Relaxed surfaces of BMn2Pt10Co8 (R-3m)

Miller indices refer to the conventional cell with roughly a = 5.5 Å, c = 33.4 Å. A slab's termination, or an adsorbate's site, needn't be the most stable one. Unless it was free, the lattice is the bulk crystal's, which may come from another functional.

A (0001) slab with H2O added as an adsorbate (4 B, 32 Co, 2 H, 8 Mn, 1 O and 40 Pt atoms, net moment 108 μB), relaxed in r2SCAN with the first 50 atoms held:
87
Lattice="5.4438 9.4289 0 -5.4438 9.4289 0 0 0 25.4197" pbc="T T F"
B 0 0.02 6.055
B 0 9.449 6.055
Mn 0 6.254 7.142
Mn 0 15.683 7.142
Pt 0 1.664 7.167
Pt -4.043 8.597 7.192
Pt -1.401 8.597 7.192
Pt 1.401 8.597 7.192
Pt 4.043 8.597 7.192
Mn -2.722 11.024 7.189
Mn 2.722 11.024 7.189
Pt 0 11.093 7.167
Pt -1.372 3.951 7.27
Pt 1.372 3.951 7.27
Pt -2.722 6.267 7.268
Pt 2.722 6.267 7.268
Pt -1.372 13.38 7.27
Pt 1.372 13.38 7.27
Co 0 0.057 9.301
Co -1.331 2.365 9.323
Co 1.331 2.365 9.323
Co -2.722 4.729 9.318
Co 0 4.718 9.334
Co 2.722 4.729 9.318
Co -1.303 7.065 9.316
Co 1.303 7.065 9.316
Co -2.722 9.434 9.313
Co 2.722 9.434 9.313
Co 0 9.486 9.301
Co -1.331 11.794 9.323
Co 1.331 11.794 9.323
Co 0 14.147 9.334
Co -1.303 16.494 9.316
Co 1.303 16.494 9.316
Pt -4.078 8.64 11.44
Pt -1.365 8.64 11.44
Pt 1.365 8.64 11.44
Pt 4.078 8.64 11.44
Pt 0 1.571 11.46
Pt -1.365 3.932 11.48
Pt 1.365 3.932 11.48
Pt -2.722 6.286 11.46
Pt 0 6.286 11.46
Pt 2.722 6.286 11.46
Pt -2.722 11 11.46
Pt 0 11 11.46
Pt 2.722 11 11.46
Pt -1.365 13.361 11.48
Pt 1.365 13.361 11.48
Pt 0 15.715 11.46
Co -0.036 3.108 13.632
Co 1.273 5.511 13.604
Co -1.33 5.576 13.595
Co -0.021 7.848 13.59
Co 2.719 7.848 13.603
Co -2.745 7.854 13.607
Co -4.11 10.188 13.592
Co -1.403 10.219 13.6
Co 1.308 10.208 13.595
Co 4.043 10.228 13.591
Co 0.023 12.542 13.627
Co -2.728 12.558 13.613
Co 2.717 12.577 13.608
Co -1.324 14.942 13.606
Co 1.27 14.923 13.613
Co -0.016 17.278 13.588
Pt -2.738 6.309 15.649
Pt 2.7 6.302 15.64
Pt 1.352 8.622 15.643
Pt 4.055 8.632 15.644
Pt -0.019 1.49 15.747
Pt -1.41 3.985 15.726
Pt -4.098 8.631 15.65
Pt -1.391 8.621 15.652
Pt -0.024 10.903 15.745
Mn -2.746 10.976 15.742
Mn 2.701 10.983 15.711
Pt -1.421 13.405 15.729
Pt 1.38 3.968 15.753
Mn -0.018 6.316 15.777
Pt 1.398 13.411 15.77
Mn -0.02 15.753 15.776
B -0.036 3.117 16.94
B -0.022 12.539 16.86
O -0.188 3.06 18.513
H -1.031 3.507 18.72
H -0.272 2.117 18.751

A (0001) slab (4 B, 32 Co, 8 Mn and 40 Pt atoms, net moment 108.4 μB), relaxed in r2SCAN with the first 50 atoms held:
84
Lattice="5.4438 9.4289 0 -5.4438 9.4289 0 0 0 25.4197" pbc="T T F"
B 0 0.02 6.055
B 0 9.449 6.055
Mn 0 6.254 7.142
Mn 0 15.683 7.142
Pt 0 1.664 7.167
Pt -4.043 8.597 7.192
Pt -1.401 8.597 7.192
Pt 1.401 8.597 7.192
Pt 4.043 8.597 7.192
Mn -2.722 11.024 7.189
Mn 2.722 11.024 7.189
Pt 0 11.093 7.167
Pt -1.372 3.951 7.27
Pt 1.372 3.951 7.27
Pt -2.722 6.267 7.268
Pt 2.722 6.267 7.268
Pt -1.372 13.38 7.27
Pt 1.372 13.38 7.27
Co 0 0.057 9.301
Co -1.331 2.365 9.323
Co 1.331 2.365 9.323
Co -2.722 4.729 9.318
Co 0 4.718 9.334
Co 2.722 4.729 9.318
Co -1.303 7.065 9.316
Co 1.303 7.065 9.316
Co -2.722 9.434 9.313
Co 2.722 9.434 9.313
Co 0 9.486 9.301
Co -1.331 11.794 9.323
Co 1.331 11.794 9.323
Co 0 14.147 9.334
Co -1.303 16.494 9.316
Co 1.303 16.494 9.316
Pt -4.078 8.64 11.44
Pt -1.365 8.64 11.44
Pt 1.365 8.64 11.44
Pt 4.078 8.64 11.44
Pt 0 1.571 11.46
Pt -1.365 3.932 11.48
Pt 1.365 3.932 11.48
Pt -2.722 6.286 11.46
Pt 0 6.286 11.46
Pt 2.722 6.286 11.46
Pt -2.722 11 11.46
Pt 0 11 11.46
Pt 2.722 11 11.46
Pt -1.365 13.361 11.48
Pt 1.365 13.361 11.48
Pt 0 15.715 11.46
Co -0.021 3.104 13.62
Co 1.27 5.501 13.608
Co -1.33 5.562 13.598
Co -0.019 7.843 13.59
Co 2.713 7.847 13.601
Co -2.733 7.853 13.602
Co -4.127 10.201 13.597
Co -1.404 10.218 13.599
Co 1.303 10.208 13.596
Co 4.049 10.224 13.597
Co 0.02 12.537 13.62
Co -2.738 12.559 13.616
Co 2.719 12.569 13.615
Co -1.331 14.946 13.603
Co 1.27 14.923 13.611
Co -0.02 17.285 13.588
Pt -2.741 6.311 15.647
Pt 2.705 6.306 15.643
Pt -4.096 8.624 15.646
Pt 1.351 8.623 15.643
Pt 4.052 8.623 15.648
Pt -0.021 1.48 15.741
Pt -1.417 3.984 15.72
Pt 1.391 3.974 15.742
Pt -1.389 8.622 15.651
Pt -0.023 10.906 15.741
Mn 2.701 10.98 15.743
Pt -1.414 13.406 15.723
Mn -0.016 6.318 15.794
Mn -2.743 10.975 15.752
Pt 1.392 13.41 15.758
Mn -0.02 15.751 15.785
B -0.028 3.116 16.852
B -0.023 12.541 16.858

A (0001) slab with NH3 added as an adsorbate (4 B, 32 Co, 3 H, 8 Mn, 1 N and 40 Pt atoms, net moment 108.8 μB), relaxed in r2SCAN with the first 50 atoms held:
88
Lattice="5.4438 9.4289 0 -5.4438 9.4289 0 0 0 25.4197" pbc="T T F"
B 0 0.02 6.055
B 0 9.449 6.055
Mn 0 6.254 7.142
Mn 0 15.683 7.142
Pt 0 1.664 7.167
Pt -4.043 8.597 7.192
Pt -1.401 8.597 7.192
Pt 1.401 8.597 7.192
Pt 4.043 8.597 7.192
Mn -2.722 11.024 7.189
Mn 2.722 11.024 7.189
Pt 0 11.093 7.167
Pt -1.372 3.951 7.27
Pt 1.372 3.951 7.27
Pt -2.722 6.267 7.268
Pt 2.722 6.267 7.268
Pt -1.372 13.38 7.27
Pt 1.372 13.38 7.27
Co 0 0.057 9.301
Co -1.331 2.365 9.323
Co 1.331 2.365 9.323
Co -2.722 4.729 9.318
Co 0 4.718 9.334
Co 2.722 4.729 9.318
Co -1.303 7.065 9.316
Co 1.303 7.065 9.316
Co -2.722 9.434 9.313
Co 2.722 9.434 9.313
Co 0 9.486 9.301
Co -1.331 11.794 9.323
Co 1.331 11.794 9.323
Co 0 14.147 9.334
Co -1.303 16.494 9.316
Co 1.303 16.494 9.316
Pt -4.078 8.64 11.44
Pt -1.365 8.64 11.44
Pt 1.365 8.64 11.44
Pt 4.078 8.64 11.44
Pt 0 1.571 11.46
Pt -1.365 3.932 11.48
Pt 1.365 3.932 11.48
Pt -2.722 6.286 11.46
Pt 0 6.286 11.46
Pt 2.722 6.286 11.46
Pt -2.722 11 11.46
Pt 0 11 11.46
Pt 2.722 11 11.46
Pt -1.365 13.361 11.48
Pt 1.365 13.361 11.48
Pt 0 15.715 11.46
Co 0 3.082 13.631
Co -1.268 5.536 13.623
Co 1.268 5.536 13.623
Co 0 7.792 13.613
Co -2.71 7.867 13.598
Co 2.71 7.867 13.598
Co -4.105 10.201 13.595
Co -1.352 10.184 13.595
Co 1.352 10.184 13.595
Co 4.105 10.201 13.595
Co 0 12.523 13.614
Co -2.698 12.572 13.594
Co 2.698 12.572 13.594
Co -1.286 14.984 13.597
Co 1.286 14.984 13.597
Co 0 17.272 13.587
Pt -2.719 6.298 15.617
Pt 2.719 6.298 15.617
Pt -4.081 8.634 15.646
Pt -1.369 8.639 15.64
Pt 1.369 8.639 15.64
Pt 4.081 8.634 15.646
Pt -1.383 3.954 15.711
Pt 1.383 3.954 15.711
Pt 0 10.928 15.736
Mn -2.72 10.979 15.721
Mn 2.72 10.979 15.721
Pt -1.415 13.413 15.719
Pt 1.415 13.413 15.719
Pt 0 1.511 15.757
Mn 0 15.746 15.797
Mn 0 6.304 16.035
B 0 12.569 16.841
B 0 3.148 17.03
N 0 7.234 17.733
H 0 3.143 18.228
H -0.822 7.593 18.204
H 0.822 7.593 18.204
